Relaxed structures from a DFT study of the bcc W(110) / Si-terminated fluorite NiSi2(111) junction

They can include metastable forms and reference structures, such as a clean host or a free molecule. Learned potentials proposed many of the starting structures, and made any amorphous part.

The stack (Ni32Si64W75), relaxed in r2SCAN under constraints:
171
Lattice="10.2333 0 0 1.5655 10.1124 0 0 0 36" pbc="T T F"
W 3.804 0.337 6.5
W 1.18 1.011 6.5
W 8.789 1.685 6.5
W 6.164 2.36 6.5
W 3.54 3.034 6.5
W 0.915 3.708 6.5
W 8.524 4.382 6.5
W 5.899 5.056 6.5
W 3.275 5.73 6.5
W 10.884 6.404 6.5
W 8.259 7.079 6.5
W 5.635 7.753 6.5
W 3.01 8.427 6.5
W 10.619 9.101 6.5
W 7.994 9.775 6.5
W 0 0 8.766
W 7.609 0.674 8.766
W 4.984 1.348 8.766
W 2.36 2.022 8.766
W 9.969 2.697 8.766
W 7.344 3.371 8.766
W 4.72 4.045 8.766
W 2.095 4.719 8.766
W 9.704 5.393 8.766
W 7.079 6.067 8.766
W 4.455 6.742 8.766
W 1.83 7.416 8.766
W 9.439 8.09 8.766
W 6.815 8.764 8.766
W 4.19 9.438 8.766
W 3.804 0.344 11.028
W 1.174 1.016 11.046
W 3.541 3.025 11.032
W 0.908 3.704 11.039
W 5.913 5.042 11.027
W 3.272 5.725 11.006
W 10.877 6.405 11.029
W 8.269 7.076 11.033
W 5.64 7.755 11.006
W 3 8.438 11.021
W 10.615 9.109 11.046
W 7.999 9.781 11.038
W 8.786 1.69 11.057
W 6.17 2.357 11.05
W 8.526 4.376 11.05
W 2.099 4.714 13.25
W 4.452 6.744 13.181
W 6.818 8.758 13.249
W 10.222 0.012 13.335
W 7.614 0.664 13.334
W 4.994 1.353 13.313
W 2.36 2.026 13.315
W 9.978 2.689 13.335
W 4.725 4.04 13.287
W 9.698 5.388 13.316
W 7.082 6.06 13.288
W 1.817 7.427 13.255
W 9.434 8.09 13.314
W 4.183 9.455 13.255
W 7.356 3.359 13.36
W 3.319 5.814 15.395
W 5.546 7.724 15.395
W 3.82 0.342 15.503
W 0.965 3.769 15.527
W 5.908 5.047 15.512
W 10.876 6.392 15.506
W 2.993 8.447 15.458
W 7.926 9.736 15.522
W 8.807 1.666 15.613
W 6.159 2.364 15.615
W 3.593 3.101 15.556
W 8.522 4.387 15.616
W 8.182 7.037 15.557
W 1.219 1.03 15.689
W 10.594 9.064 15.687
Si 7.613 0.28 17.566
Si 10.35 2.629 17.568
Si 2.98 5.093 17.641
Si 3.671 1.529 17.671
Si 6.785 4.009 17.667
Si 9.716 6.707 17.672
Si 6.291 7.932 17.651
Si 2.34 9.201 17.687
Ni 3.915 7.362 18.094
Ni 4.567 3.569 18.343
Ni 0.849 4.862 18.331
Ni 7.562 6.132 18.338
Ni 6.856 10.008 18.329
Ni 8.199 2.365 18.376
Ni 1.563 1.073 18.554
Ni 10.493 8.723 18.553
Si 5.323 5.718 19.019
Si 6.012 1.923 19.121
Si 2.327 3.176 19.13
Si 8.97 4.458 19.122
Si 1.73 6.979 19.071
Si 8.296 8.289 19.124
Si 4.629 9.466 19.071
Si 9.631 0.694 19.231
Si 3.902 7.383 20.538
Si 4.576 3.607 20.649
Si 7.531 6.139 20.647
Si 8.207 2.361 20.691
Si 0.916 4.876 20.657
Si 6.837 9.952 20.656
Si 1.609 1.069 20.788
Si 10.495 8.683 20.787
Ni 5.339 5.707 21.395
Ni 1.733 6.957 21.434
Ni 8.264 8.234 21.448
Ni 4.655 9.463 21.433
Ni 9.639 0.689 21.526
Ni 6.022 1.936 21.463
Ni 2.394 3.203 21.452
Ni 8.962 4.454 21.463
Si 7.452 0.23 22.219
Si 3.831 1.486 22.196
Si 10.428 2.781 22.22
Si 6.775 4.032 22.209
Si 3.166 5.284 22.21
Si 9.742 6.552 22.195
Si 6.09 7.791 22.209
Si 2.458 9.069 22.205
Si 9.68 0.648 23.784
Si 6.038 1.912 23.784
Si 2.396 3.176 23.784
Si 8.988 4.44 23.784
Si 5.346 5.704 23.784
Si 1.704 6.968 23.784
Si 8.296 8.232 23.784
Si 4.654 9.496 23.784
Ni 7.487 0.221 24.536
Ni 3.846 1.485 24.536
Ni 10.437 2.749 24.536
Ni 6.795 4.013 24.536
Ni 3.153 5.277 24.536
Ni 9.745 6.541 24.536
Ni 6.103 7.805 24.536
Ni 2.461 9.069 24.536
Si 1.653 1.058 25.289
Si 8.245 2.322 25.289
Si 4.603 3.586 25.289
Si 0.961 4.85 25.289
Si 7.553 6.114 25.289
Si 3.911 7.379 25.289
Si 10.502 8.643 25.289
Si 6.86 9.907 25.289
Si 7.494 0.214 26.863
Si 3.852 1.478 26.863
Si 10.443 2.742 26.863
Si 6.801 4.006 26.863
Si 3.16 5.27 26.863
Si 9.751 6.534 26.863
Si 6.109 7.798 26.863
Si 2.467 9.062 26.863
Ni 1.659 1.051 27.616
Ni 8.251 2.315 27.616
Ni 4.609 3.579 27.616
Ni 0.967 4.843 27.616
Ni 7.559 6.107 27.616
Ni 3.917 7.371 27.616
Ni 10.508 8.635 27.616
Ni 6.867 9.899 27.616
Si 9.7 0.624 28.368
Si 6.058 1.888 28.368
Si 2.417 3.152 28.368
Si 9.008 4.416 28.368
Si 5.366 5.68 28.368
Si 1.724 6.944 28.368
Si 8.316 8.209 28.368
Si 4.674 9.473 28.368

The stack (Ni32Si64W75), relaxed in r2SCAN under constraints:
171
Lattice="10.2333 0 0 1.5655 10.1124 0 0 0 36" pbc="T T F"
W 3.804 0.337 6.5
W 1.18 1.011 6.5
W 8.789 1.685 6.5
W 6.164 2.36 6.5
W 3.54 3.034 6.5
W 0.915 3.708 6.5
W 8.524 4.382 6.5
W 5.899 5.056 6.5
W 3.275 5.73 6.5
W 10.884 6.404 6.5
W 8.259 7.079 6.5
W 5.635 7.753 6.5
W 3.01 8.427 6.5
W 10.619 9.101 6.5
W 7.994 9.775 6.5
W 0 0 8.766
W 7.609 0.674 8.766
W 4.984 1.348 8.766
W 2.36 2.022 8.766
W 9.969 2.697 8.766
W 7.344 3.371 8.766
W 4.72 4.045 8.766
W 2.095 4.719 8.766
W 9.704 5.393 8.766
W 7.079 6.067 8.766
W 4.455 6.742 8.766
W 1.83 7.416 8.766
W 9.439 8.09 8.766
W 6.815 8.764 8.766
W 4.19 9.438 8.766
W 3.801 0.336 11.041
W 6.172 2.345 11.027
W 3.534 3.028 11.021
W 0.914 3.703 11.038
W 8.538 4.372 11.027
W 5.899 5.056 11.002
W 3.265 5.737 11.025
W 10.886 6.407 11.04
W 8.266 7.083 11.019
W 5.628 7.763 11.025
W 3.004 8.435 11.048
W 7.999 9.776 11.037
W 1.175 1.011 11.052
W 8.796 1.678 11.053
W 10.621 9.106 11.051
W 4.721 4.044 13.206
W 7.078 6.065 13.203
W 7.621 0.669 13.343
W 4.989 1.345 13.296
W 2.367 2.016 13.295
W 9.973 2.686 13.347
W 7.35 3.362 13.276
W 2.085 4.721 13.284
W 9.706 5.387 13.295
W 4.44 6.76 13.253
W 1.823 7.421 13.333
W 9.443 8.081 13.29
W 6.815 8.775 13.281
W 4.184 9.446 13.334
W 1.575 10.101 13.349
W 3.593 3.111 15.443
W 5.885 5.077 15.375
W 8.173 7.038 15.435
W 6.21 2.405 15.511
W 8.472 4.345 15.513
W 3.269 5.727 15.489
W 5.637 7.758 15.486
W 3.851 0.385 15.628
W 1.218 1.03 15.585
W 8.787 1.686 15.634
W 0.903 3.696 15.569
W 10.827 6.366 15.621
W 10.591 9.067 15.581
W 8.008 9.785 15.561
W 3.021 8.411 15.725
Si 2.927 2.155 17.567
Si 9.203 7.534 17.567
Si 1.718 9.92 17.569
Si 6.607 1.105 17.675
Si 9.669 3.715 17.678
Si 2.327 6.313 17.689
Si 5.185 8.763 17.69
Si 6 4.904 17.765
Ni 0.806 1.967 18.345
Ni 7.47 3.194 18.266
Ni 3.755 4.456 18.278
Ni 6.8 7.059 18.271
Ni 9.71 9.602 18.341
Ni 4.443 0.654 18.506
Ni 10.451 5.795 18.493
Ni 3.088 8.316 18.571
Si 8.886 1.549 19.102
Si 5.225 2.798 19.056
Si 1.634 4.065 19.12
Si 8.21 5.354 19.052
Si 4.57 6.588 19.102
Si 7.509 9.101 19.117
Si 2.258 0.29 19.204
Si 11.145 7.905 19.198
Si 7.452 3.228 20.611
Si 3.799 4.477 20.623
Si 6.778 7.029 20.62
Si 4.491 0.685 20.747
Si 0.848 1.975 20.672
Si 10.421 5.764 20.74
Si 9.702 9.564 20.67
Si 3.116 8.29 20.805
Ni 8.889 1.553 21.448
Ni 5.277 2.809 21.42
Ni 8.201 5.314 21.418
Ni 4.593 6.566 21.447
Ni 2.293 0.304 21.51
Ni 1.622 4.053 21.473
Ni 11.131 7.878 21.505
Ni 7.529 9.115 21.472
Si 6.706 1.118 22.211
Si 3.086 2.388 22.22
Si 9.652 3.643 22.211
Si 6.029 4.89 22.211
Si 2.379 6.164 22.206
Si 8.951 7.415 22.219
Si 5.328 8.691 22.207
Si 1.665 9.978 22.229
Si 2.322 0.266 23.791
Si 8.913 1.53 23.791
Si 5.272 2.794 23.791
Si 1.63 4.058 23.791
Si 8.221 5.322 23.791
Si 4.58 6.586 23.791
Si 11.171 7.851 23.791
Si 7.529 9.115 23.791
Ni 6.721 1.103 24.543
Ni 3.079 2.367 24.543
Ni 9.671 3.632 24.543
Ni 6.029 4.896 24.543
Ni 2.387 6.16 24.543
Ni 8.979 7.424 24.543
Ni 5.337 8.688 24.543
Ni 1.695 9.952 24.543
Si 4.529 0.677 25.295
Si 0.887 1.941 25.295
Si 7.478 3.205 25.295
Si 3.836 4.469 25.295
Si 10.428 5.733 25.295
Si 6.786 6.997 25.295
Si 3.144 8.261 25.295
Si 9.736 9.525 25.295
Si 6.727 1.096 26.87
Si 3.085 2.36 26.87
Si 9.677 3.624 26.87
Si 6.035 4.888 26.87
Si 2.393 6.152 26.87
Si 8.985 7.416 26.87
Si 5.343 8.681 26.87
Si 1.701 9.945 26.87
Ni 4.535 0.669 27.623
Ni 0.893 1.933 27.623
Ni 7.484 3.197 27.623
Ni 3.843 4.461 27.623
Ni 10.434 5.726 27.623
Ni 6.792 6.99 27.623
Ni 3.151 8.254 27.623
Ni 9.742 9.518 27.623
Si 2.342 0.242 28.375
Si 8.934 1.507 28.375
Si 5.292 2.771 28.375
Si 1.65 4.035 28.375
Si 8.242 5.299 28.375
Si 4.6 6.563 28.375
Si 11.191 7.827 28.375
Si 7.55 9.091 28.375

The stack (Ni33Si66W75), relaxed in r2SCAN under constraints:
174
Lattice="10.2333 0 0 1.5655 10.1124 0 0 0 36" pbc="T T F"
W 3.804 0.337 6.5
W 1.18 1.011 6.5
W 8.789 1.685 6.5
W 6.164 2.36 6.5
W 3.54 3.034 6.5
W 0.915 3.708 6.5
W 8.524 4.382 6.5
W 5.899 5.056 6.5
W 3.275 5.73 6.5
W 10.884 6.404 6.5
W 8.259 7.079 6.5
W 5.635 7.753 6.5
W 3.01 8.427 6.5
W 10.619 9.101 6.5
W 7.994 9.775 6.5
W 0 0 8.766
W 7.609 0.674 8.766
W 4.984 1.348 8.766
W 2.36 2.022 8.766
W 9.969 2.697 8.766
W 7.344 3.371 8.766
W 4.72 4.045 8.766
W 2.095 4.719 8.766
W 9.704 5.393 8.766
W 7.079 6.067 8.766
W 4.455 6.742 8.766
W 1.83 7.416 8.766
W 9.439 8.09 8.766
W 6.815 8.764 8.766
W 4.19 9.438 8.766
W 3.817 0.342 11.025
W 1.176 1.019 11.031
W 3.548 3.028 11.045
W 0.913 3.702 11.035
W 8.516 4.372 11.035
W 5.905 5.045 11.046
W 3.283 5.719 11.025
W 10.875 6.399 11.01
W 8.253 7.081 11.035
W 5.642 7.75 11.031
W 3.008 8.435 11.006
W 10.607 9.113 11.034
W 8.781 1.686 11.057
W 6.166 2.357 11.062
W 7.995 9.78 11.059
W 1.819 7.42 13.193
W 4.203 9.45 13.221
W 10.214 0.027 13.29
W 5.004 1.341 13.342
W 2.385 2.036 13.28
W 9.963 2.694 13.32
W 7.348 3.345 13.343
W 2.104 4.719 13.27
W 9.69 5.379 13.252
W 7.057 6.046 13.293
W 4.453 6.734 13.253
W 9.417 8.091 13.288
W 6.811 8.763 13.318
W 7.601 0.674 13.38
W 4.724 4.038 13.355
W 2.989 8.448 15.31
W 10.907 6.4 15.402
W 3.772 0.336 15.523
W 1.225 1.048 15.488
W 0.969 3.682 15.542
W 8.536 4.396 15.533
W 3.273 5.754 15.521
W 8.186 7.047 15.533
W 5.607 7.733 15.543
W 10.588 9.091 15.533
W 6.166 2.35 15.637
W 3.575 3.075 15.63
W 5.873 5.061 15.567
W 8.818 1.679 15.774
W 7.968 9.756 15.76
Si 2.05 7.457 17.311
Si 10.243 5.033 17.394
Si 9.738 7.381 17.397
Si 4.192 8.984 17.362
Ni 1.935 9.926 17.459
Si 4.826 1.093 17.646
Si 7.559 3.414 17.632
Si 8.115 0.002 17.787
Si 0.836 2.241 17.76
Si 3.865 4.812 17.791
Si 6.949 7.561 17.77
Ni 5.397 3.17 18.46
Ni 8.305 5.662 18.466
Ni 2.499 0.716 18.608
Ni 4.784 6.979 18.553
Ni 1.701 4.241 18.729
Ni 8.965 1.913 18.754
Ni 7.622 9.562 18.769
Ni 11.01 8.377 18.945
Si 6.146 5.255 19.244
Si 3.254 2.71 19.345
Si 6.791 1.527 19.441
Si 2.515 6.392 19.375
Si 5.466 9.098 19.45
Si 9.724 3.933 19.492
Si 0.213 0.239 19.608
Si 8.913 7.825 19.585
Si 5.371 3.177 20.849
Si 2.433 0.653 20.922
Si 8.301 5.673 20.863
Si 4.684 6.962 20.854
Si 8.993 1.886 21.027
Si 1.709 4.38 20.977
Si 7.604 9.522 21.047
Si 11.243 8.244 21.128
Ni 3.21 2.734 21.731
Ni 6.121 5.261 21.655
Ni 2.493 6.508 21.717
Ni 6.794 1.5 21.773
Ni 9.744 4.014 21.77
Ni 9.019 7.764 21.834
Ni 5.398 9.048 21.752
Ni 0.257 0.247 21.85
Si 4.61 1.045 22.521
Si 1.008 2.342 22.52
Si 7.548 3.59 22.516
Si 3.948 4.837 22.49
Si 10.522 6.095 22.514
Si 6.83 7.343 22.511
Si 3.239 8.61 22.517
Si 9.813 9.902 22.523
Si 0.223 0.198 24.089
Si 6.815 1.462 24.089
Si 3.173 2.726 24.089
Si 9.765 3.99 24.089
Si 6.123 5.254 24.089
Si 2.481 6.518 24.089
Si 9.072 7.782 24.089
Si 5.431 9.046 24.089
Ni 4.622 1.035 24.842
Ni 0.981 2.299 24.842
Ni 7.572 3.563 24.842
Ni 3.93 4.827 24.842
Ni 10.522 6.091 24.842
Ni 6.88 7.355 24.842
Ni 3.238 8.619 24.842
Ni 9.83 9.883 24.842
Si 2.43 0.608 25.594
Si 9.022 1.872 25.594
Si 5.38 3.136 25.594
Si 1.738 4.4 25.594
Si 8.329 5.664 25.594
Si 4.688 6.928 25.594
Si 11.279 8.193 25.594
Si 7.637 9.457 25.594
Si 4.629 1.028 27.169
Si 0.987 2.292 27.169
Si 7.578 3.556 27.169
Si 3.937 4.82 27.169
Si 10.528 6.084 27.169
Si 6.886 7.348 27.169
Si 3.244 8.612 27.169
Si 9.836 9.876 27.169
Ni 2.436 0.601 27.921
Ni 9.028 1.865 27.921
Ni 5.386 3.129 27.921
Ni 1.744 4.393 27.921
Ni 8.336 5.657 27.921
Ni 4.694 6.921 27.921
Ni 11.285 8.185 27.921
Ni 7.643 9.449 27.921
Si 0.244 0.174 28.674
Si 6.835 1.438 28.674
Si 3.193 2.702 28.674
Si 9.785 3.966 28.674
Si 6.143 5.23 28.674
Si 2.501 6.494 28.674
Si 9.093 7.758 28.674
Si 5.451 9.022 28.674

The stack (Ni34Si68W75), relaxed in r2SCAN under constraints:
177
Lattice="10.2333 0 0 1.5655 10.1124 0 0 0 36" pbc="T T F"
W 3.804 0.337 6.5
W 1.18 1.011 6.5
W 8.789 1.685 6.5
W 6.164 2.36 6.5
W 3.54 3.034 6.5
W 0.915 3.708 6.5
W 8.524 4.382 6.5
W 5.899 5.056 6.5
W 3.275 5.73 6.5
W 10.884 6.404 6.5
W 8.259 7.079 6.5
W 5.635 7.753 6.5
W 3.01 8.427 6.5
W 10.619 9.101 6.5
W 7.994 9.775 6.5
W 0 0 8.766
W 7.609 0.674 8.766
W 4.984 1.348 8.766
W 2.36 2.022 8.766
W 9.969 2.697 8.766
W 7.344 3.371 8.766
W 4.72 4.045 8.766
W 2.095 4.719 8.766
W 9.704 5.393 8.766
W 7.079 6.067 8.766
W 4.455 6.742 8.766
W 1.83 7.416 8.766
W 9.439 8.09 8.766
W 6.815 8.764 8.766
W 4.19 9.438 8.766
W 3.81 0.328 11.033
W 1.179 1.007 11.024
W 8.785 1.681 11.033
W 6.164 2.364 11.034
W 3.543 3.032 11.03
W 0.911 3.716 11.031
W 8.524 4.386 11.044
W 5.905 5.061 11.042
W 3.28 5.731 11.039
W 10.878 6.406 11.041
W 5.638 7.75 11.045
W 3.002 8.425 11.035
W 10.612 9.092 11.043
W 7.994 9.77 11.042
W 8.259 7.077 11.052
W 9.966 2.687 13.244
W 0.003 -0.001 13.286
W 7.599 0.665 13.28
W 5 1.351 13.273
W 2.367 2.023 13.252
W 7.351 3.379 13.303
W 4.726 4.041 13.293
W 2.108 4.729 13.258
W 9.7 5.404 13.341
W 7.101 6.085 13.324
W 4.448 6.745 13.293
W 1.817 7.409 13.31
W 9.42 8.079 13.342
W 6.82 8.751 13.339
W 4.182 9.43 13.263
W 3.803 0.326 15.448
W 0.955 3.695 15.432
W 1.197 1.014 15.506
W 8.76 1.674 15.484
W 3.557 3.013 15.525
W 5.981 5.126 15.49
W 2.968 8.434 15.548
W 6.16 2.352 15.6
W 8.572 4.343 15.558
W 3.293 5.687 15.564
W 10.874 6.384 15.642
W 5.579 7.764 15.562
W 10.522 9.071 15.557
W 7.988 9.793 15.576
W 8.212 7.059 15.906
Si 10.029 0.346 17.4
Si 10.151 2.752 17.401
Si 4.853 4.089 17.393
Si 4.514 1.386 17.594
Si 2.248 4.032 17.552
Si 3.526 7.084 17.624
Si 1.339 7.93 17.625
Ni 6.604 9.066 17.64
Si 4.196 9.819 17.553
Si 7.582 2.541 17.69
Ni 7.467 4.916 17.81
Si 9.662 5.623 17.83
Si 6.139 6.706 17.861
Si 9.007 9.103 17.907
Ni 1.617 5.892 18.83
Ni 6.27 0.815 18.94
Ni 2.585 2.007 18.984
Ni 8.245 7.141 18.969
Ni 4.766 8.232 19.139
Ni 9.072 3.505 19.182
Ni 11.093 9.512 19.246
Ni 5.447 4.726 19.344
Si 1.055 3.72 19.698
Si 8.338 1.29 19.802
Si 4.738 2.57 19.758
Si 10.364 7.447 19.834
Si 3.16 10.028 19.763
Si 3.867 6.226 19.883
Si 6.874 8.884 19.878
Si 7.571 5.063 20.026
Si 6.091 0.86 21.241
Si 2.437 2.066 21.23
Si 1.691 5.888 21.215
Si 8.25 7.17 21.302
Si 8.996 3.402 21.419
Si 4.652 8.414 21.365
Si 5.359 4.652 21.524
Si 11.209 9.666 21.457
Ni 4.607 2.496 22.139
Ni 1.002 3.793 22.089
Ni 3.206 10.108 22.139
Ni 8.224 1.302 22.176
Ni 3.838 6.344 22.205
Ni 10.444 7.537 22.156
Ni 6.864 8.877 22.175
Ni 7.555 5.105 22.265
Si 3.828 0.434 22.896
Si 10.456 1.705 22.871
Si 6.779 2.958 22.917
Si 3.147 4.2 22.893
Si 9.765 5.458 22.921
Si 6.063 6.787 22.921
Si 2.41 8.02 22.905
Si 9.041 9.297 22.906
Si 1.635 0.015 24.484
Si 8.226 1.279 24.484
Si 4.584 2.543 24.484
Si 0.942 3.807 24.484
Si 7.534 5.071 24.484
Si 3.892 6.335 24.484
Si 10.484 7.599 24.484
Si 6.842 8.863 24.484
Ni 3.827 0.442 25.237
Ni 10.419 1.706 25.237
Ni 6.777 2.97 25.237
Ni 3.135 4.234 25.237
Ni 9.726 5.498 25.237
Ni 6.085 6.762 25.237
Ni 2.443 8.026 25.237
Ni 9.034 9.29 25.237
Si 6.019 0.868 25.989
Si 2.378 2.132 25.989
Si 8.969 3.397 25.989
Si 5.327 4.661 25.989
Si 1.686 5.925 25.989
Si 8.277 7.189 25.989
Si 4.635 8.453 25.989
Si 11.227 9.717 25.989
Si 3.821 0.449 27.564
Si 10.412 1.713 27.564
Si 6.771 2.977 27.564
Si 3.129 4.241 27.564
Si 9.72 5.505 27.564
Si 6.078 6.769 27.564
Si 2.437 8.033 27.564
Si 9.028 9.297 27.564
Ni 6.013 0.876 28.316
Ni 2.371 2.14 28.316
Ni 8.963 3.404 28.316
Ni 5.321 4.668 28.316
Ni 1.679 5.932 28.316
Ni 8.271 7.196 28.316
Ni 4.629 8.46 28.316
Ni 11.221 9.724 28.316
Si 1.614 0.038 29.069
Si 8.206 1.302 29.069
Si 4.564 2.567 29.069
Si 0.922 3.831 29.069
Si 7.514 5.095 29.069
Si 3.872 6.359 29.069
Si 10.463 7.623 29.069
Si 6.822 8.887 29.069

The stack (Ni32Si64W75), relaxed in r2SCAN under constraints:
171
Lattice="10.2333 0 0 1.5655 10.1124 0 0 0 36" pbc="T T F"
W 3.804 0.337 6.5
W 1.18 1.011 6.5
W 8.789 1.685 6.5
W 6.164 2.36 6.5
W 3.54 3.034 6.5
W 0.915 3.708 6.5
W 8.524 4.382 6.5
W 5.899 5.056 6.5
W 3.275 5.73 6.5
W 10.884 6.404 6.5
W 8.259 7.079 6.5
W 5.635 7.753 6.5
W 3.01 8.427 6.5
W 10.619 9.101 6.5
W 7.994 9.775 6.5
W 0 0 8.766
W 7.609 0.674 8.766
W 4.984 1.348 8.766
W 2.36 2.022 8.766
W 9.969 2.697 8.766
W 7.344 3.371 8.766
W 4.72 4.045 8.766
W 2.095 4.719 8.766
W 9.704 5.393 8.766
W 7.079 6.067 8.766
W 4.455 6.742 8.766
W 1.83 7.416 8.766
W 9.439 8.09 8.766
W 6.815 8.764 8.766
W 4.19 9.438 8.766
W 3.795 0.342 11.03
W 8.793 1.689 11.035
W 6.164 2.36 11.027
W 3.531 3.036 11.038
W 8.528 4.382 11.049
W 5.901 5.05 11.024
W 3.268 5.731 11.026
W 10.885 6.399 11.041
W 8.267 7.073 11.032
W 5.633 7.749 11.016
W 3.004 8.432 11.034
W 10.621 9.099 11.037
W 7.993 9.775 11.021
W 1.175 1.015 11.053
W 0.912 3.709 11.054
W 10.22 0.008 13.319
W 7.608 0.665 13.259
W 4.977 1.361 13.258
W 2.355 2.026 13.342
W 9.98 2.692 13.336
W 7.37 3.387 13.287
W 4.716 4.046 13.274
W 2.101 4.709 13.304
W 7.079 6.075 13.296
W 4.466 6.742 13.254
W 1.821 7.41 13.29
W 9.439 8.086 13.282
W 6.79 8.751 13.253
W 4.17 9.436 13.281
W 9.705 5.39 13.359
W 6.223 2.395 15.435
W 7.924 9.739 15.406
W 3.78 0.314 15.472
W 8.769 1.673 15.547
W 5.944 5.088 15.503
W 3.326 5.796 15.464
W 8.18 7.067 15.533
W 2.977 8.421 15.502
W 3.601 3.082 15.641
W 0.945 3.722 15.592
W 10.866 6.393 15.571
W 5.573 7.739 15.615
W 10.566 9.066 15.584
W 1.173 0.993 15.712
W 8.524 4.394 15.656
Si 7.56 0.168 17.432
Ni 5.333 1.202 17.421
Si 3.017 1.432 17.591
Si 10.042 2.499 17.582
Si 6.168 3.738 17.623
Si 2.589 4.807 17.565
Si 9.337 6.413 17.671
Si 1.975 8.985 17.696
Si 6.208 9.107 17.679
Ni 7.089 5.874 18.009
Ni 3.412 7.096 18.117
Ni 7.745 2.198 18.382
Ni 10.681 4.652 18.352
Ni 10.094 8.498 18.518
Ni 1.138 0.868 18.628
Ni 4.065 3.272 18.553
Si 4.892 5.499 18.938
Si 7.851 7.993 19.024
Si 8.48 4.287 19.065
Si 1.316 6.767 19.098
Si 4.187 9.205 19.104
Si 9.211 0.502 19.276
Si 1.872 2.985 19.278
Si 5.572 1.696 19.474
Si 7.062 5.982 20.474
Si 3.502 7.204 20.541
Si 7.788 2.212 20.726
Si 10.733 4.728 20.69
Si 6.413 9.794 20.74
Si 4.137 3.438 20.797
Si 10.074 8.51 20.771
Si 1.193 0.916 20.865
Ni 8.536 4.33 21.437
Ni 4.932 5.554 21.415
Ni 7.846 8.059 21.43
Ni 1.318 6.809 21.469
Ni 4.233 9.319 21.499
Ni 9.207 0.521 21.562
Ni 1.933 3.052 21.564
Ni 5.638 1.815 21.65
Si 9.316 6.404 22.233
Si 5.673 7.622 22.247
Si 2.033 8.909 22.249
Si 7.035 0.04 22.281
Si 3.403 1.331 22.273
Si 9.976 2.631 22.269
Si 6.376 3.925 22.272
Si 2.747 5.144 22.251
Si 9.252 0.49 23.839
Si 5.61 1.754 23.839
Si 1.969 3.018 23.839
Si 8.56 4.282 23.839
Si 4.918 5.546 23.839
Si 1.276 6.81 23.839
Si 7.868 8.075 23.839
Si 4.226 9.339 23.839
Ni 7.06 0.063 24.592
Ni 3.418 1.327 24.592
Ni 10.009 2.591 24.592
Ni 6.368 3.856 24.592
Ni 2.726 5.12 24.592
Ni 9.317 6.384 24.592
Ni 5.676 7.648 24.592
Ni 2.034 8.912 24.592
Si 1.225 0.901 25.344
Si 7.817 2.165 25.344
Si 4.175 3.429 25.344
Si 10.767 4.693 25.344
Si 7.125 5.957 25.344
Si 3.483 7.221 25.344
Si 10.075 8.485 25.344
Si 6.433 9.749 25.344
Si 7.066 0.056 26.919
Si 3.424 1.32 26.919
Si 10.016 2.584 26.919
Si 6.374 3.848 26.919
Si 2.732 5.112 26.919
Si 9.323 6.376 26.919
Si 5.682 7.64 26.919
Si 2.04 8.905 26.919
Ni 1.232 0.893 27.671
Ni 7.823 2.157 27.671
Ni 4.181 3.421 27.671
Ni 10.773 4.685 27.671
Ni 7.131 5.95 27.671
Ni 3.489 7.214 27.671
Ni 10.081 8.478 27.671
Ni 6.439 9.742 27.671
Si 9.273 0.466 28.424
Si 5.631 1.731 28.424
Si 1.989 2.995 28.424
Si 8.58 4.259 28.424
Si 4.939 5.523 28.424
Si 1.297 6.787 28.424
Si 7.888 8.051 28.424
Si 4.247 9.315 28.424
